Relaxed structures from a DFT study of Sb on Si's site at the 30° Shockley partial in Si (Fd-3m)

They can include metastable forms and reference structures, such as a clean host or a free molecule. Learned potentials proposed many of the starting structures, and made any amorphous part.

The defect in the dipole's cell (SbSi575, net moment 1 μB), relaxed in r2SCAN:
576
Lattice="20.5541 -18.8822 0.9265 19.5229 18.8822 -0.7957 0 0 15.3992" pbc="T T T"
Si 11.993 9.031 -0.318
Si 27.566 9.823 -0.267
Si 16.5 5.887 -0.151
Si 25.381 6.671 -0.17
Si 25.361 9.02 -0.182
Si 14.234 9.811 -0.205
Si 14.261 12.179 -0.187
Si 16.551 3.531 -0.084
Si 23.223 3.528 -0.065
Si 23.171 5.881 -0.122
Si 18.725 6.666 -0.122
Si 18.708 9.023 -0.14
Si 20.931 9.805 -0.134
Si 20.941 12.162 -0.108
Si 16.505 12.949 -0.118
Si 23.16 12.948 -0.133
Si 23.198 15.305 -0.069
Si 21.016 2.739 -0.042
Si 16.568 15.307 -0.047
Si 18.811 16.104 -0.02
Si 12.38 -0.411 0.141
Si 18.913 -0.398 0.082
Si 14.551 0.389 0.069
Si 21.118 0.386 0.064
Si 12.422 -2.779 0.266
Si 25.737 -2.753 0.265
Si 28.083 -6.664 0.407
Si 10.288 -6.036 0.434
Si 10.284 -3.727 0.435
Si 30.319 -5.836 0.506
Si 30.32 -3.445 0.456
Si 8.048 -6.727 0.552
Si 5.88 -2.771 0.668
Si 32.592 -2.7 0.812
Si 5.959 -0.39 0.842
Si 3.797 0.411 0.932
Si 39.587 -0.412 1.068
Si 37.406 0.394 1.123
Si 32.842 -0.352 1.225
Si 4.068 2.765 1.158
Si 6.336 3.53 1.241
Si 6.378 5.895 1.318
Si 33.119 3.594 1.416
Si 33.133 5.936 1.472
Si 8.627 6.648 1.518
Si 30.901 2.888 1.646
Si 28.676 6.764 1.646
Si 28.676 9.09 1.649
Si 10.876 9.842 1.579
Si 9.188 -0.624 1.715
Si 10.951 2.695 1.68
Si 13.137 5.88 1.68
Si 15.359 9.028 1.733
Si 13.174 3.517 1.762
Si 26.538 3.547 1.805
Si 19.842 5.881 1.813
Si 26.495 5.902 1.751
Si 15.368 6.667 1.758
Si 22.059 6.664 1.804
Si 22.037 9.017 1.788
Si 17.592 9.806 1.782
Si 24.253 9.8 1.753
Si 24.254 12.149 1.775
Si 17.612 12.164 1.808
Si 19.842 12.95 1.827
Si 17.679 2.744 1.865
Si 24.338 2.748 1.867
Si 19.895 3.526 1.873
Si 19.896 15.307 1.896
Si 22.121 16.105 1.881
Si 15.597 -0.399 2.043
Si 22.233 -0.404 2.003
Si 28.829 -0.379 1.966
Si 11.247 0.368 2.037
Si 17.802 0.391 2.006
Si 24.421 0.393 1.988
Si 17.974 -16.118 2.089
Si 20.197 -15.319 2.073
Si 20.243 -12.963 2.148
Si 20.17 -3.54 2.117
Si 15.725 -2.753 2.129
Si 22.385 -2.756 2.126
Si 15.82 -12.161 2.2
Si 22.471 -12.179 2.166
Si 15.82 -9.812 2.228
Si 22.485 -9.82 2.196
Si 18.035 -9.029 2.191
Si 24.718 -9.041 2.245
Si 18.011 -6.676 2.18
Si 24.705 -6.68 2.225
Si 13.57 -5.903 2.243
Si 20.227 -5.894 2.172
Si 13.527 -3.551 2.193
Si 26.894 -3.528 2.226
Si 30.9 0.62 2.247
Si 26.936 -5.891 2.304
Si 9.171 -2.884 2.327
Si 29.118 -2.706 2.311
Si 29.201 -9.852 2.403
Si 11.385 -9.059 2.351
Si 11.375 -6.723 2.372
Si 31.45 -6.657 2.462
Si 6.941 -5.954 2.497
Si 6.962 -3.616 2.543
Si 33.7 -5.898 2.651
Si 33.745 -3.531 2.717
Si 7.258 0.366 2.695
Si 36.019 -2.775 2.807
Si 2.744 -0.409 2.855
Si 0.564 0.398 2.903
Si 36.31 -0.422 3.024
Si 34.142 0.373 3.088
Si 7.479 2.706 3.15
Si 34.203 2.754 3.293
Si 32.028 6.714 3.417
Si 9.749 3.433 3.537
Si 29.796 3.721 3.548
Si 9.754 5.825 3.477
Si 11.993 9.03 3.531
Si 29.786 6.031 3.551
Si 11.988 6.649 3.578
Si 14.233 9.812 3.644
Si 27.57 9.837 3.596
Si 14.317 2.737 3.73
Si 27.657 2.77 3.724
Si 16.494 5.884 3.701
Si 23.175 5.885 3.731
Si 18.721 6.665 3.73
Si 25.385 6.677 3.683
Si 18.707 9.022 3.711
Si 25.364 9.028 3.67
Si 20.931 9.806 3.717
Si 14.257 12.18 3.661
Si 20.947 12.164 3.742
Si 16.5 12.951 3.733
Si 23.169 12.95 3.717
Si 21.021 2.742 3.809
Si 16.543 3.526 3.769
Si 23.228 3.532 3.788
Si 16.557 15.309 3.804
Si 23.219 15.308 3.779
Si 18.798 16.104 3.832
Si 18.94 -0.397 3.931
Si 25.525 -0.397 3.929
Si 21.137 0.389 3.92
Si 27.703 0.402 3.867
Si 21.286 -16.115 3.99
Si 16.886 -15.317 4.035
Si 23.525 -15.32 4.018
Si 19.051 -2.751 4.032
Si 12.227 -0.427 4.047
Si 14.439 0.387 3.95
Si 16.918 -12.961 4.105
Si 23.579 -12.961 4.094
Si 19.137 -12.173 4.081
Si 19.144 -9.817 4.113
Si 21.368 -9.034 4.118
Si 21.348 -6.678 4.105
Si 16.9 -5.893 4.106
Si 23.573 -5.898 4.134
Si 16.845 -3.541 4.055
Si 23.52 -3.542 4.071
Si 12.416 -2.773 4.123
Si 25.74 -2.746 4.114
Si 25.82 -12.186 4.16
Si 12.508 -9.836 4.242
Si 25.844 -9.819 4.183
Si 14.712 -9.03 4.162
Si 14.691 -6.681 4.156
Si 28.084 -9.039 4.3
Si 28.092 -6.659 4.254
Si 10.243 -5.91 4.293
Si 30.331 -5.839 4.35
Si 10.225 -3.551 4.3
Si 30.345 -3.451 4.291
Si 8.039 -6.707 4.413
Si 5.922 -2.793 4.514
Si 32.634 -2.733 4.642
Si 6.14 -0.431 4.637
Si 3.934 0.391 4.746
Si 30.939 0.62 4.714
Si 39.529 -0.411 4.937
Si 33 -0.4 4.979
Si 37.347 0.394 4.989
Si 4.087 2.756 5
Si 6.349 3.52 5.076
Si 33.139 3.612 5.239
Si 6.386 5.889 5.16
Si 33.142 5.95 5.318
Si 30.937 2.871 5.376
Si 8.632 6.647 5.364
Si 10.876 9.842 5.428
Si 10.923 2.681 5.546
Si 13.127 5.87 5.534
Si 28.688 6.74 5.504
Si 28.683 9.072 5.504
Si 13.158 3.502 5.617
Si 26.499 5.899 5.601
Si 15.361 6.662 5.609
Si 15.355 9.025 5.582
Si 22.036 9.017 5.64
Si 17.589 9.805 5.632
Si 24.251 9.798 5.605
Si 24.25 12.146 5.632
Si 29.001 -0.349 5.72
Si 17.681 2.745 5.713
Si 24.345 2.745 5.718
Si 19.896 3.528 5.722
Si 26.545 3.544 5.65
Si 19.842 5.882 5.663
Si 22.058 6.665 5.655
Si 17.611 12.165 5.657
Si 19.842 12.951 5.674
Si 19.897 15.309 5.74
Si 22.126 16.107 5.723
Si 17.818 0.393 5.833
Si 24.444 0.392 5.848
Si 17.967 -16.117 5.942
Si 20.191 -15.317 5.928
Si 15.625 -0.401 5.851
Si 22.246 -0.402 5.864
Si 20.239 -12.96 5.999
Si 15.828 -12.155 6.044
Si 22.468 -12.172 6.018
Si 22.488 -9.813 6.047
Si 18.038 -9.026 6.042
Si 18.012 -6.673 6.034
Si 20.229 -5.891 6.024
Si 13.532 -3.556 6.042
Si 20.172 -3.537 5.969
Si 15.728 -2.754 5.972
Si 22.388 -2.755 5.977
Si 11.092 0.349 5.988
Si 15.823 -9.806 6.077
Si 24.721 -9.033 6.096
Si 24.715 -6.669 6.073
Si 13.574 -5.908 6.085
Si 26.949 -5.877 6.149
Si 26.919 -3.508 6.069
Si 29.156 -2.686 6.14
Si 11.386 -9.065 6.17
Si 11.378 -6.73 6.171
Si 29.202 -9.853 6.251
Si 31.448 -6.658 6.314
Si 9.145 -2.873 6.307
Si 6.934 -5.954 6.363
Si 6.944 -3.618 6.429
Si 33.698 -5.908 6.506
Si 33.745 -3.545 6.575
Si 7.099 0.395 6.649
Si 36.008 -2.772 6.662
Si 2.782 -0.405 6.657
Si 0.587 0.397 6.72
Si 36.223 -0.41 6.891
Si 34.041 0.416 6.939
Si 9.147 -0.621 6.963
Si 7.451 2.725 7.02
Si 34.179 2.779 7.139
Si 9.746 5.831 7.332
Si 32.029 6.724 7.262
Si 9.734 3.443 7.393
Si 29.845 3.589 7.361
Si 29.822 5.937 7.38
Si 11.984 6.652 7.43
Si 11.992 9.032 7.382
Si 27.569 9.819 7.444
Si 16.498 5.889 7.55
Si 25.383 6.669 7.531
Si 25.363 9.018 7.519
Si 14.233 9.809 7.495
Si 14.259 12.176 7.513
Si 14.33 2.737 7.576
Si 27.671 2.763 7.568
Si 16.548 3.533 7.618
Si 23.226 3.529 7.635
Si 23.173 5.881 7.58
Si 18.723 6.668 7.58
Si 18.706 9.024 7.562
Si 20.929 9.807 7.568
Si 20.94 12.163 7.594
Si 23.159 12.949 7.569
Si 16.501 12.954 7.582
Si 23.196 15.305 7.633
Si 25.638 -0.391 7.746
Si 27.861 0.414 7.668
Si 21.018 2.74 7.658
Si 16.559 15.314 7.654
Si 18.803 16.106 7.68
Si 21.29 -16.116 7.835
Si 12.378 -0.412 7.842
Si 18.913 -0.398 7.786
Si 14.548 0.389 7.771
Si 21.118 0.386 7.768
Si 16.875 -15.316 7.886
Si 23.531 -15.324 7.859
Si 23.582 -12.964 7.937
Si 19.135 -12.173 7.932
Si 16.838 -3.538 7.906
Si 23.533 -3.534 7.917
Si 19.045 -2.751 7.881
Si 16.914 -12.959 7.956
Si 25.824 -12.193 8.005
Si 19.146 -9.816 7.962
Si 25.845 -9.824 8.03
Si 14.708 -9.032 8.012
Si 21.37 -9.031 7.968
Si 14.682 -6.682 8.008
Si 21.354 -6.674 7.953
Si 16.892 -5.891 7.957
Si 23.581 -5.892 7.982
Si 12.422 -2.779 7.967
Si 25.759 -2.743 7.956
Si 12.493 -9.814 8.091
Si 28.084 -9.041 8.148
Si 28.089 -6.66 8.103
Si 10.288 -6.037 8.136
Si 10.284 -3.728 8.136
Si 30.335 -3.448 8.139
Si 30.326 -5.839 8.201
Si 8.049 -6.73 8.26
Si 5.879 -2.769 8.371
Si 32.617 -2.748 8.497
Si 5.96 -0.389 8.546
Si 3.797 0.411 8.635
Si 32.909 -0.408 8.814
Si 39.549 -0.408 8.768
Si 37.353 0.393 8.821
Si 4.067 2.765 8.859
Si 6.335 3.531 8.941
Si 6.378 5.895 9.018
Si 33.134 3.623 9.1
Si 33.138 5.957 9.165
Si 8.626 6.648 9.218
Si 30.932 2.89 9.299
Si 28.707 6.704 9.327
Si 28.691 9.046 9.342
Si 10.874 9.843 9.28
Si 9.189 -0.625 9.417
Si 30.953 0.604 9.448
Si 10.95 2.695 9.381
Si 13.135 5.881 9.381
Si 26.506 5.894 9.445
Si 15.356 9.031 9.435
Si 13.173 3.518 9.463
Si 26.547 3.54 9.492
Si 19.841 5.88 9.513
Si 15.366 6.669 9.459
Si 22.059 6.663 9.504
Si 22.037 9.016 9.488
Si 17.589 9.808 9.482
Si 24.253 9.798 9.453
Si 24.254 12.148 9.475
Si 17.608 12.167 9.508
Si 19.838 12.952 9.527
Si 17.678 2.743 9.565
Si 24.349 2.741 9.559
Si 19.895 3.526 9.571
Si 19.891 15.309 9.596
Si 22.116 16.106 9.58
Si 15.595 -0.401 9.743
Si 22.27 -0.403 9.685
Si 28.9 -0.394 9.668
Si 11.247 0.369 9.739
Si 17.799 0.391 9.706
Si 24.476 0.387 9.652
Si 17.961 -16.118 9.79
Si 20.189 -15.321 9.774
Si 20.239 -12.964 9.847
Si 20.175 -3.537 9.814
Si 15.724 -2.755 9.829
Si 22.391 -2.755 9.82
Si 15.826 -12.154 9.897
Si 22.469 -12.179 9.865
Si 15.823 -9.807 9.926
Si 22.486 -9.819 9.896
Si 18.038 -9.026 9.89
Si 24.719 -9.04 9.944
Si 18.014 -6.673 9.879
Si 24.709 -6.678 9.923
Si 13.57 -5.908 9.942
Si 20.231 -5.891 9.869
Si 13.526 -3.554 9.893
Si 26.906 -3.526 9.92
Si 11.388 -9.068 10.048
Si 26.942 -5.89 10.001
Si 9.171 -2.884 10.027
Si 29.141 -2.721 10.006
Si 29.2 -9.851 10.102
Si 11.375 -6.73 10.071
Si 31.446 -6.656 10.166
Si 6.942 -5.954 10.2
Si 6.962 -3.616 10.245
Si 33.698 -5.91 10.355
Si 33.745 -3.547 10.425
Si 7.261 0.367 10.396
Si 36.007 -2.769 10.511
Si 2.732 -0.408 10.551
Si 0.546 0.399 10.597
Si 36.233 -0.406 10.732
Si 34.044 0.417 10.752
Si 7.48 2.707 10.85
Si 34.174 2.78 10.993
Si 32.029 6.703 11.12
Si 9.749 3.435 11.236
Si 29.804 3.633 11.233
Si 9.753 5.826 11.177
Si 11.992 9.032 11.233
Si 29.803 5.965 11.252
Si 11.988 6.651 11.278
Si 14.231 9.816 11.348
Si 27.579 9.817 11.284
Si 14.317 2.737 11.429
Si 27.643 2.768 11.425
Si 16.494 5.884 11.4
Si 23.18 5.881 11.426
Si 18.72 6.665 11.429
Si 25.391 6.672 11.376
Si 18.706 9.022 11.41
Si 25.368 9.023 11.366
Si 20.93 9.807 11.416
Si 14.253 12.185 11.37
Si 20.946 12.164 11.44
Si 16.496 12.954 11.433
Si 23.168 12.951 11.415
Si 27.734 0.412 11.535
Si 21.025 2.74 11.504
Si 16.543 3.526 11.468
Si 23.233 3.527 11.48
Si 16.552 15.313 11.507
Si 23.218 15.309 11.477
Si 18.792 16.106 11.532
Si 18.95 -0.398 11.621
Si 25.552 -0.403 11.611
Si 14.439 0.386 11.65
Si 21.153 0.387 11.602
Si 21.28 -16.116 11.689
Si 16.872 -15.319 11.739
Si 23.521 -15.321 11.717
Si 19.053 -2.752 11.728
Si 12.227 -0.429 11.747
Si 16.912 -12.961 11.807
Si 23.576 -12.962 11.793
Si 19.133 -12.175 11.781
Si 19.142 -9.818 11.812
Si 21.366 -9.036 11.817
Si 21.347 -6.679 11.803
Si 16.9 -5.895 11.805
Si 23.572 -5.901 11.832
Si 16.846 -3.542 11.753
Si 23.519 -3.543 11.766
Si 12.416 -2.775 11.823
Si 25.741 -2.754 11.807
Si 25.818 -12.188 11.859
Si 12.505 -9.844 11.943
Si 25.842 -9.821 11.883
Si 14.71 -9.035 11.863
Si 14.69 -6.685 11.855
Si 28.082 -9.041 12
Si 28.087 -6.661 11.956
Si 10.245 -5.915 11.992
Si 10.226 -3.555 11.999
Si 30.334 -3.448 12.001
Si 8.044 -6.721 12.106
Si 30.326 -5.839 12.057
Si 5.921 -2.791 12.212
Si 32.623 -2.746 12.347
Si 6.138 -0.429 12.333
Si 3.932 0.392 12.439
Si 39.508 -0.408 12.63
Si 33.004 -0.425 12.676
Si 37.319 0.396 12.686
Si 4.086 2.756 12.698
Si 6.349 3.521 12.775
Si 6.386 5.889 12.859
Si 33.135 3.618 12.967
Si 33.14 5.954 13.029
Si 8.632 6.648 13.063
Si 10.875 9.845 13.13
Si 10.924 2.681 13.245
Si 30.905 2.984 13.165
Si 13.127 5.87 13.234
Si 28.695 6.72 13.198
Si 28.686 9.057 13.196
Si 13.159 3.502 13.317
Si 26.498 5.898 13.3
Si 15.361 6.661 13.308
Si 22.061 6.662 13.349
Si 15.356 9.025 13.282
Si 22.037 9.015 13.336
Si 17.59 9.805 13.33
Si 24.252 9.796 13.301
Si 24.251 12.145 13.328
Si 17.683 2.744 13.41
Si 24.34 2.743 13.416
Si 19.899 3.526 13.418
Si 26.537 3.545 13.354
Si 19.844 5.88 13.359
Si 17.612 12.164 13.354
Si 19.842 12.951 13.372
Si 19.899 15.309 13.437
Si 22.126 16.108 13.42
Si 15.63 -0.402 13.548
Si 28.72 -0.439 13.499
Si 17.825 0.392 13.526
Si 24.444 0.388 13.532
Si 17.955 -16.119 13.645
Si 20.183 -15.321 13.627
Si 22.246 -0.404 13.552
Si 20.233 -12.965 13.699
Si 22.463 -12.179 13.718
Si 22.48 -9.822 13.746
Si 18.037 -9.026 13.743
Si 18.012 -6.674 13.733
Si 20.228 -5.893 13.722
Si 13.533 -3.557 13.741
Si 20.172 -3.538 13.667
Si 15.729 -2.756 13.67
Si 22.387 -2.757 13.674
Si 11.092 0.349 13.687
Si 15.827 -12.153 13.751
Si 15.822 -9.806 13.779
Si 24.712 -9.045 13.796
Si 24.697 -6.687 13.774
Si 13.575 -5.91 13.784
Si 26.879 -3.548 13.772
Si 11.387 -9.071 13.872
Si 11.378 -6.733 13.871
Si 26.928 -5.906 13.853
Si 29.103 -2.742 13.855
Sb 30.997 0.559 13.895
Si 29.202 -9.851 13.952
Si 31.447 -6.654 14.02
Si 9.145 -2.874 14.005
Si 6.936 -5.957 14.053
Si 6.945 -3.62 14.123
Si 33.694 -5.891 14.215
Si 33.734 -3.52 14.294
Si 2.783 -0.404 14.348
Si 7.098 0.396 14.346
Si 36.01 -2.77 14.369
Si 0.589 0.397 14.407
Si 36.255 -0.415 14.622
Si 9.146 -0.621 14.659
Si 34.065 0.373 14.694
Si 7.451 2.726 14.719
Si 34.173 2.752 14.855
Si 9.747 5.832 15.031
Si 32.022 6.724 14.976
Si 9.734 3.443 15.092
Si 29.806 3.661 15.134
Si 29.795 5.991 15.126
Si 11.985 6.651 15.129
Si 14.331 2.736 15.275
Si 27.647 2.765 15.276
Si 27.71 0.404 15.426
Si 21.291 -16.117 15.532
Si 25.533 -0.403 15.488
Si 16.866 -15.324 15.592
Si 23.531 -15.324 15.557
Si 23.581 -12.965 15.636
Si 19.132 -12.178 15.634
Si 16.839 -3.537 15.605
Si 23.517 -3.545 15.62
Si 19.046 -2.752 15.581
Si 16.91 -12.965 15.66
Si 25.824 -12.195 15.704
Si 19.142 -9.821 15.663
Si 25.843 -9.826 15.731
Si 14.707 -9.03 15.715
Si 21.365 -9.037 15.669
Si 14.682 -6.681 15.708
Si 21.346 -6.68 15.654
Si 16.892 -5.891 15.657
Si 23.571 -5.901 15.684
Si 12.493 -9.813 15.796
Si 28.082 -9.043 15.85
